Relaxed crystal structures

LuAlO3 (Pnma), relaxed in r2SCAN+rVV10:
{"group": "Pnma", "cell": {"a": 5.316, "b": 7.288, "c": 5.082}, "sites": [["Lu", "4c", 0.0631, 0.25, 0.4841], ["Al", "4a", 0, 0, 0], ["O", "4c", 0.4715, 0.25, 0.5967], ["O", "8d", 0.2007, 0.5501, 0.6989]]}

LuBO3 (R-3c), relaxed in r2SCAN+rVV10:
{"group": "R-3c", "cell": {"a": 4.908, "c": 16.052}, "sites": [["Lu", "6b", 0, 0, 0], ["B", "6a", 0, 0, 0.25], ["O", "18e", 0.2807, 0, 0.25]]}

LaBO3 (Pnma), relaxed in r2SCAN+rVV10:
{"group": "Pnma", "cell": {"a": 5.817, "b": 5.103, "c": 8.244}, "sites": [["La", "4c", 0.7566, 0.25, 0.4156], ["B", "4c", 0.9152, 0.25, 0.7608], ["O", "4c", 0.9011, 0.25, 0.9265], ["O", "8d", 0.9111, 0.4822, 0.6765]]}

LaBO3 (P21/m), relaxed in r2SCAN+rVV10:
{"group": "P2_1/m", "cell": {"a": 4.18, "b": 5.074, "c": 6.409, "beta": 111.17}, "sites": [["La", "2e", 0.3479, 0.25, 0.7248], ["B", "2e", 0.2417, 0.25, 0.2464], ["O", "2e", 0.4429, 0.25, 0.1179], ["O", "4f", 0.1669, 0.0167, 0.3269]]}

AcBO3 (P21/m), relaxed in r2SCAN+rVV10:
{"group": "P2_1/m", "cell": {"a": 4.313, "b": 5.177, "c": 6.615, "beta": 111}, "sites": [["Ac", "2e", 0.3481, 0.25, 0.726], ["B", "2e", 0.241, 0.25, 0.2489], ["O", "2e", 0.4337, 0.25, 0.1218], ["O", "4f", 0.1677, 0.021, 0.327]]}

LaBO3 (R-3c), relaxed in r2SCAN+rVV10:
{"group": "R-3c", "cell": {"a": 5.153, "c": 18.11}, "sites": [["La", "6b", 0, 0, 0], ["B", "6a", 0, 0, 0.25], ["O", "18e", 0.2675, 0, 0.25]]}

YAlO3 (P63/mmc), relaxed in r2SCAN+rVV10:
{"group": "P6_3/mmc", "cell": {"a": 3.447, "c": 11.349}, "sites": [["Y", "2a", 0, 0, 0], ["Al", "2c", "1/3", "2/3", 0.25], ["O", "2b", 0, 0, 0.25], ["O", "4f", "1/3", "2/3", 0.0916]]}
